Relaxed structures: Fm-3m KBr(100) on R-3 Y6WO12(01-12)

6 cells of KBr(100) on 2 of Y6WO12(01-12), with [001] along [01-1-1]; the film is strained by −0.8% and −1.9% in the plane and +0.5% along its normal. The learned potential PET-MAD placed the film on the substrate, for up to three pairs of terminations. DFT then relaxed up to 6 Å on each side of the interface, with the rest of the substrate held and the rest of the film rigid, and the same atoms of each slab alone.

The interface (36 Br, 36 K, 120 O, 10 W and 60 Y atoms), relaxed in r2SCAN+rVV10:
262
Lattice="6.4185 0 0 0 19.4736 0 0 0 51.84" pbc="T T F"
Y 4.757 5.492 6.591
Y 4.757 15.229 6.591
O 5.141 3.493 6.842
O 5.141 13.229 6.842
O 2.298 8.449 7.235
O 2.298 18.186 7.235
O 2.605 1.571 7.527
O 6.058 6.76 7.46
O 2.605 11.308 7.527
O 6.058 16.496 7.46
Y 0.389 2.398 7.794
Y 0.389 12.135 7.794
O 3.641 5.606 8.331
O 3.641 15.343 8.331
Y 1.548 6.46 8.401
Y 1.548 16.197 8.401
W 2.592 9.689 8.515
W 2.592 19.426 8.515
O 1.448 4.049 8.604
O 1.448 13.786 8.604
O 4.447 9.332 8.668
O 4.447 19.069 8.668
Y 3.52 3.224 8.902
Y 3.52 12.96 8.902
O 0.802 0.462 8.979
O 0.802 10.199 8.979
O 5.582 2.84 9.525
O 5.582 12.577 9.525
Y 4.769 7.244 9.551
Y 4.769 16.981 9.551
O 2.404 8.078 9.769
O 2.404 17.815 9.769
O 3.182 1.252 10.121
O 0.284 6.129 10.147
O 3.182 10.988 10.121
O 0.284 15.866 10.147
Y 5.463 0.798 10.486
Y 5.463 10.535 10.486
Y 0.582 4.056 10.831
Y 0.582 13.792 10.831
O 2.951 3.86 11.12
O 5.742 8.454 11.095
O 2.951 13.596 11.12
O 5.742 18.191 11.095
O 3.769 6.449 11.587
O 3.769 16.186 11.587
Y 1.265 7.478 11.67
Y 1.265 17.215 11.67
O 0.52 2.073 11.756
O 0.52 11.81 11.756
Y 2.526 1.447 12.359
Y 2.526 11.184 12.359
O 5.376 4.354 12.496
O 5.376 14.091 12.496
O 4.63 0.777 12.571
O 4.63 10.514 12.571
W 3.518 4.868 12.666
W 3.518 14.605 12.666
O 1.66 5.382 12.835
O 2.406 8.96 12.761
O 1.66 15.119 12.835
O 2.406 18.696 12.761
Y 4.51 8.29 12.973
Y 4.51 18.027 12.973
O 0.095 7.718 13.609
O 0.095 17.454 13.609
Y 5.769 2.277 13.667
O 3.3 3.273 13.739
Y 5.769 12.014 13.667
O 3.3 13.01 13.739
O 4.08 5.95 14.169
O 4.08 15.687 14.169
O 1.274 1.242 14.259
O 1.274 10.979 14.259
Y 0.039 5.698 14.525
Y 0.039 15.435 14.525
Y 1.545 8.907 14.876
Y 1.545 18.644 14.876
O 0.31 3.626 15.142
O 0.31 13.363 15.142
O 3.923 8.655 15.232
O 3.923 18.392 15.232
O 4.702 1.595 15.662
Y 2.234 2.591 15.735
O 4.702 11.332 15.662
Y 2.234 12.328 15.735
O 1.489 6.888 15.792
O 1.489 16.625 15.792
Y 3.493 6.315 16.428
Y 3.493 16.052 16.428
O 5.596 5.646 16.64
O 6.343 9.223 16.566
O 5.596 15.382 16.64
O 6.343 18.96 16.566
W 4.485 0 16.735
W 4.485 9.737 16.735
O 3.373 4.091 16.83
O 3.373 13.828 16.83
O 2.627 0.514 16.905
O 2.627 10.251 16.905
Y 5.477 3.422 17.042
Y 5.477 13.158 17.042
O 1.062 2.849 17.679
Y 0.318 7.145 17.736
O 1.062 12.586 17.679
Y 0.318 16.882 17.736
O 4.267 8.141 17.809
O 4.267 17.878 17.809
O 5.047 1.081 18.238
O 5.047 10.818 18.238
O 2.241 6.111 18.328
O 2.241 15.847 18.328
Y 1.006 0.83 18.595
Y 1.006 10.567 18.595
Y 2.512 4.038 18.946
Y 2.512 13.775 18.946
O 1.277 8.495 19.212
O 1.277 18.232 19.212
O 4.889 3.787 19.302
O 4.889 13.524 19.302
O 5.669 6.464 19.731
O 5.669 16.201 19.731
Y 3.2 7.46 19.804
Y 3.2 17.197 19.804
O 2.456 2.019 19.861
O 2.456 11.756 19.861
Y 4.46 1.447 20.498
Y 4.46 11.184 20.498
O 0.891 4.354 20.635
O 0.891 14.091 20.635
O 0.145 0.777 20.71
O 0.145 10.514 20.71
W 5.452 4.868 20.805
W 5.452 14.605 20.805
O 4.34 8.96 20.9
O 4.34 18.696 20.9
O 3.594 5.382 20.974
O 3.594 15.119 20.974
Y 0.025 8.29 21.112
Y 0.025 18.027 21.112
O 2.034 7.692 21.731
O 2.033 17.426 21.73
Y 1.286 2.267 21.791
Y 1.29 12.001 21.797
O 5.223 3.271 21.885
O 5.227 13.008 21.887
O 6.002 5.903 22.334
O 5.999 15.643 22.332
O 3.208 1.262 22.383
O 3.215 10.998 22.386
Y 1.956 5.695 22.634
Y 1.955 15.43 22.633
Y 3.513 8.921 23.008
Y 3.502 18.659 23.006
O 2.245 3.623 23.301
O 2.258 13.36 23.306
O 5.837 8.534 23.372
O 5.824 18.273 23.361
O 0.244 1.604 23.758
O 0.259 11.346 23.773
Y 4.175 2.557 23.879
Y 4.189 12.288 23.883
O 3.382 6.885 23.958
O 3.374 16.623 23.962
Y 5.412 6.435 24.592
O 1.829 9.186 24.635
Y 5.403 16.166 24.581
O 1.809 18.916 24.633
O 4.548 0.453 24.816
O 1.096 5.658 24.786
O 4.569 10.19 24.824
O 1.088 15.397 24.77
W 6.403 0.01 24.906
W 0.004 9.747 24.925
Y 1.004 3.345 25.107
O 5.306 4.118 25.07
Y 1.022 13.084 25.115
O 5.316 13.852 25.075
Y 2.143 7.184 25.772
Y 2.123 16.916 25.775
O 2.977 2.913 25.872
O 2.995 12.638 25.886
O 6.255 17.862 25.94
O 6.286 8.127 25.957
O 0.334 1.151 26.319
O 0.361 10.881 26.341
O 3.976 6.232 26.565
O 3.959 15.961 26.573
K 3.043 0.623 26.773
K 3.085 10.339 26.792
Y 4.245 4.194 26.931
Y 4.267 13.923 26.935
Br 0.614 4.623 27.994
Br 0.679 14.405 27.954
K 5.259 17.355 28.333
K 5.372 7.552 28.415
Br 1.98 17.988 28.727
Br 2.109 8.177 28.755
K 0.685 1.57 28.962
K 0.876 11.37 29.047
Br 4.013 2.406 29.25
Br 4.116 12.134 29.261
Br 5.539 7.366 31.82
Br 6.163 0.724 32.026
K 5.621 4.06 31.991
K 2.333 7.295 31.981
K 2.83 13.793 32.034
K 2.949 0.788 32.103
Br 6.056 13.785 32.139
Br 2.395 4.07 32.211
Br 2.184 10.545 32.154
K 5.394 10.603 32.227
Br 3.103 17.003 32.2
K 6.309 16.972 32.212
Br 2.64 0.809 35.376
K 5.849 0.809 35.376
K 2.64 4.055 35.376
Br 5.849 4.055 35.376
Br 2.64 7.3 35.376
K 5.849 7.3 35.376
K 2.64 10.546 35.376
Br 5.849 10.546 35.376
Br 2.64 13.791 35.376
K 5.849 13.791 35.376
K 2.64 17.037 35.376
Br 5.849 17.037 35.376
K 2.64 0.809 38.664
Br 5.849 0.809 38.664
Br 2.64 4.055 38.664
K 5.849 4.055 38.664
K 2.64 7.3 38.664
Br 5.849 7.3 38.664
Br 2.64 10.546 38.664
K 5.849 10.546 38.664
K 2.64 13.791 38.664
Br 5.849 13.791 38.664
Br 2.64 17.037 38.664
K 5.849 17.037 38.664
Br 2.648 0.813 41.94
Br 5.857 4.059 41.94
Br 2.648 7.304 41.94
Br 5.857 10.55 41.94
Br 2.648 13.796 41.94
Br 5.857 17.041 41.94
K 5.858 0.814 41.951
K 2.649 4.059 41.951
K 5.858 7.305 41.951
K 2.649 10.55 41.951
K 5.858 13.796 41.951
K 2.649 17.041 41.951
K 2.643 0.81 45.211
Br 5.852 0.812 45.239
Br 2.643 4.058 45.239
K 5.852 4.056 45.211
K 2.643 7.302 45.211
Br 5.852 7.303 45.239
Br 2.643 10.549 45.239
K 5.852 10.547 45.211
K 2.643 13.793 45.211
Br 5.852 13.794 45.239
Br 2.643 17.04 45.239
K 5.852 17.038 45.211

The strained slab of Fm-3m KBr(100) alone (36 Br and 36 K atoms), relaxed in r2SCAN+rVV10:
72
Lattice="6.4185 0 0 0 19.4736 0 0 0 30.24" pbc="T T F"
Br 2.637 0.831 6.904
K 5.848 0.829 6.932
K 2.635 4.079 6.933
Br 5.844 4.077 6.904
Br 2.632 7.326 6.903
K 5.84 7.318 6.925
K 2.634 10.57 6.929
Br 5.843 10.567 6.905
Br 2.638 13.815 6.903
K 5.846 13.806 6.934
K 2.638 17.055 6.928
Br 5.849 17.057 6.908
K 2.632 0.827 10.186
Br 5.842 0.834 10.199
Br 2.636 4.075 10.2
K 5.847 4.08 10.191
K 2.628 7.317 10.187
Br 5.841 7.313 10.197
Br 2.633 10.561 10.198
K 5.848 10.559 10.19
K 2.634 13.805 10.188
Br 5.842 13.808 10.199
Br 2.633 17.056 10.2
K 5.843 17.062 10.191
Br 2.632 0.824 13.475
K 5.842 0.824 13.475
K 2.632 4.07 13.475
Br 5.842 4.07 13.475
Br 2.632 7.316 13.475
K 5.842 7.316 13.475
K 2.632 10.561 13.475
Br 5.842 10.561 13.475
Br 2.632 13.807 13.475
K 5.842 13.807 13.475
K 2.632 17.052 13.475
Br 5.842 17.052 13.475
K 2.632 0.824 16.763
Br 5.842 0.824 16.763
Br 2.632 4.07 16.763
K 5.842 4.07 16.763
K 2.632 7.316 16.763
Br 5.842 7.316 16.763
Br 2.632 10.561 16.763
K 5.842 10.561 16.763
K 2.632 13.807 16.763
Br 5.842 13.807 16.763
Br 2.632 17.052 16.763
K 5.842 17.052 16.763
Br 2.641 0.829 20.039
Br 5.85 4.074 20.039
Br 2.641 7.32 20.039
Br 5.85 10.566 20.039
Br 2.641 13.811 20.039
Br 5.85 17.057 20.039
K 5.851 0.829 20.05
K 2.642 4.074 20.05
K 5.851 7.32 20.05
K 2.642 10.566 20.05
K 5.851 13.811 20.05
K 2.642 17.057 20.05
K 2.635 0.826 23.309
Br 5.845 0.828 23.337
Br 2.636 4.073 23.337
K 5.845 4.072 23.309
K 2.635 7.317 23.309
Br 5.845 7.319 23.337
Br 2.636 10.564 23.337
K 5.845 10.563 23.309
K 2.635 13.808 23.309
Br 5.845 13.81 23.337
Br 2.636 17.055 23.337
K 5.845 17.054 23.309

The interface (36 Br, 36 K, 120 O, 10 W and 60 Y atoms), relaxed in r2SCAN+rVV10:
262
Lattice="6.4185 0 0 0 19.4736 0 0 0 53.76" pbc="T T F"
O 6.116 1.258 7.168
O 6.116 10.995 7.168
Y 6.283 9.087 7.988
Y 6.283 18.824 7.988
O 2.111 8.631 8.196
O 2.111 18.368 8.196
O 2.733 1.651 8.703
Y 0.535 2.374 8.678
O 6.152 7.045 8.651
O 2.733 11.388 8.703
Y 0.535 12.111 8.678
O 6.152 16.782 8.651
Y 1.646 6.368 9.391
Y 1.646 16.105 9.391
O 4.524 9.268 9.455
O 4.524 19.005 9.455
O 1.423 4.129 9.63
O 3.716 5.506 9.602
W 2.695 9.717 9.598
O 1.423 13.866 9.63
O 3.716 15.242 9.602
W 2.695 19.453 9.598
O 0.73 0.428 9.825
O 0.73 10.165 9.825
Y 3.487 3.418 10.051
Y 3.487 13.155 10.051
O 5.558 2.807 10.372
O 5.558 12.544 10.372
Y 4.873 7.079 10.481
Y 4.873 16.815 10.481
O 2.448 8.135 10.733
O 2.448 17.872 10.733
O 3.169 1.045 11.182
O 0.381 6.11 11.191
O 3.169 10.782 11.182
O 0.381 15.847 11.191
Y 5.491 0.79 11.48
Y 5.491 10.527 11.48
Y 0.536 4.03 11.78
Y 0.536 13.767 11.78
O 5.745 8.457 12.08
O 5.745 18.194 12.08
O 2.902 3.747 12.186
O 2.902 13.484 12.186
O 3.763 6.407 12.604
O 3.763 16.144 12.604
O 0.501 2.033 12.714
Y 1.268 7.479 12.681
O 0.501 11.77 12.714
Y 1.268 17.216 12.681
Y 2.526 1.447 13.374
Y 2.526 11.184 13.374
O 5.376 4.354 13.511
O 5.376 14.091 13.511
O 4.63 0.777 13.586
O 4.63 10.514 13.586
W 3.518 4.868 13.681
W 3.518 14.605 13.681
O 2.406 8.96 13.776
O 2.406 18.696 13.776
O 1.66 5.382 13.85
O 1.66 15.119 13.85
Y 4.51 8.29 13.988
Y 4.51 18.027 13.988
O 0.095 7.718 14.624
O 0.095 17.454 14.624
Y 5.769 2.277 14.682
Y 5.769 12.014 14.682
O 3.3 3.273 14.754
O 3.3 13.01 14.754
O 4.08 5.95 15.184
O 4.08 15.687 15.184
O 1.274 1.242 15.274
O 1.274 10.979 15.274
Y 0.039 5.698 15.54
Y 0.039 15.435 15.54
Y 1.545 8.907 15.891
Y 1.545 18.644 15.891
O 0.31 3.626 16.157
O 3.923 8.655 16.247
O 0.31 13.363 16.157
O 3.923 18.392 16.247
O 4.702 1.595 16.677
Y 2.234 2.591 16.75
O 4.702 11.332 16.677
Y 2.234 12.328 16.75
O 1.489 6.888 16.807
O 1.489 16.625 16.807
Y 3.493 6.315 17.443
Y 3.493 16.052 17.443
O 6.343 9.223 17.581
O 6.343 18.96 17.581
O 5.596 5.646 17.655
O 5.596 15.382 17.655
W 4.485 0 17.75
O 3.373 4.091 17.845
W 4.485 9.737 17.75
O 3.373 13.828 17.845
O 2.627 0.514 17.92
O 2.627 10.251 17.92
Y 5.477 3.422 18.057
Y 5.477 13.158 18.057
O 1.062 2.849 18.694
O 1.062 12.586 18.694
Y 0.318 7.145 18.751
O 4.267 8.141 18.824
Y 0.318 16.882 18.751
O 4.267 17.878 18.824
O 5.047 1.081 19.253
O 2.241 6.111 19.343
O 5.047 10.818 19.253
O 2.241 15.847 19.343
Y 1.006 0.83 19.61
Y 1.006 10.567 19.61
Y 2.512 4.038 19.96
Y 2.512 13.775 19.96
O 1.277 8.495 20.227
O 1.277 18.232 20.227
O 4.889 3.787 20.317
O 4.889 13.524 20.317
O 5.669 6.464 20.746
O 5.669 16.201 20.746
Y 3.2 7.46 20.819
Y 3.2 17.197 20.819
O 2.456 2.019 20.876
O 2.456 11.756 20.876
Y 4.46 1.447 21.513
Y 4.46 11.184 21.513
O 0.145 0.777 21.725
O 0.891 4.354 21.65
O 0.145 10.514 21.725
O 0.891 14.091 21.65
W 5.452 4.868 21.82
W 5.452 14.605 21.82
O 4.34 8.96 21.915
O 4.34 18.696 21.915
O 3.594 5.382 21.989
O 3.594 15.119 21.989
Y 0.025 8.29 22.127
Y 0.025 18.027 22.127
Y 1.267 2.265 22.817
O 2.053 7.707 22.786
Y 1.313 11.985 22.846
O 2.038 17.449 22.774
O 5.21 3.321 22.897
O 5.242 13.051 22.91
O 6.059 5.998 23.315
O 6.024 15.738 23.288
O 3.2 1.278 23.426
O 3.249 10.999 23.43
Y 1.981 15.422 23.632
Y 1.998 5.699 23.708
Y 3.51 8.925 24.028
Y 3.441 18.675 24.031
O 2.127 3.617 24.327
O 5.85 8.68 24.348
O 2.276 13.371 24.296
O 5.745 18.396 24.32
O 0.073 1.585 24.811
O 0.226 11.381 24.874
Y 4.027 2.637 25.048
Y 4.207 12.384 24.978
O 3.386 6.892 25.093
O 3.382 16.639 25.096
Y 5.443 16.047 25.435
Y 5.46 6.335 25.457
O 1.089 15.372 25.639
O 1.874 9.277 25.657
O 1.749 19.016 25.664
O 5.199 4.24 25.84
O 1.102 5.592 25.864
W 6.388 9.746 25.927
W 6.224 19.454 25.89
O 4.391 0.439 26.05
O 4.563 10.238 26.002
O 5.302 13.95 26.046
Y 0.828 3.395 26.114
Y 1.05 13.215 26.156
Y 2.02 7.308 26.845
O 6.277 8.076 26.835
O 2.953 12.369 26.79
Y 1.968 16.996 26.794
O 6.194 17.77 26.803
O 2.716 2.663 26.868
O 0.322 0.982 27.387
Y 2.568 0.626 27.549
Y 2.908 10.354 27.505
O 0.559 10.667 27.462
O 3.375 8.347 28.012
O 2.953 18.127 28.222
K 4.512 13.865 28.654
Br 1.422 14.591 28.769
K 5.42 0.219 29.776
Br 5.167 3.757 29.801
K 4.504 7.102 29.902
Br 1.24 6.978 29.999
K 1.952 3.93 30.119
K 0.465 10.185 30.157
Br 3.737 11.059 30.219
Br 2.155 0.912 30.445
Br 5.322 16.58 30.466
K 2.197 17.168 30.497
K 4.94 3.817 33.21
Br 4.686 7.165 33.257
Br 5.002 0.591 33.386
Br 1.725 3.917 33.421
K 1.477 7.112 33.392
Br 1.254 10.355 33.36
K 1.549 13.645 33.383
K 4.464 10.412 33.492
Br 4.76 13.564 33.491
K 4.985 16.806 33.543
K 1.777 0.652 33.567
Br 1.775 16.864 33.606
Br 1.585 0.625 36.724
K 4.795 0.625 36.724
K 1.585 3.87 36.724
Br 4.795 3.87 36.724
Br 1.585 7.116 36.724
K 4.795 7.116 36.724
K 1.585 10.361 36.724
Br 4.795 10.361 36.724
Br 1.585 13.607 36.724
K 4.795 13.607 36.724
K 1.585 16.853 36.724
Br 4.795 16.853 36.724
K 1.585 0.625 40.012
Br 4.795 0.625 40.012
Br 1.585 3.87 40.012
K 4.795 3.87 40.012
K 1.585 7.116 40.012
Br 4.795 7.116 40.012
Br 1.585 10.361 40.012
K 4.795 10.361 40.012
K 1.585 13.607 40.012
Br 4.795 13.607 40.012
Br 1.585 16.853 40.012
K 4.795 16.853 40.012
Br 1.594 0.629 43.289
K 4.804 0.629 43.3
K 1.594 3.875 43.3
Br 4.803 3.874 43.289
Br 1.594 7.12 43.289
K 4.804 7.12 43.3
K 1.594 10.366 43.3
Br 4.803 10.366 43.289
Br 1.594 13.611 43.289
K 4.804 13.611 43.3
K 1.594 16.857 43.3
Br 4.803 16.857 43.289
K 1.588 0.626 46.559
Br 4.798 0.628 46.587
Br 1.589 3.873 46.587
K 4.798 3.872 46.559
K 1.588 7.117 46.559
Br 4.798 7.119 46.587
Br 1.589 10.364 46.587
K 4.798 10.363 46.559
K 1.588 13.608 46.559
Br 4.798 13.61 46.587
Br 1.589 16.856 46.587
K 4.798 16.854 46.559
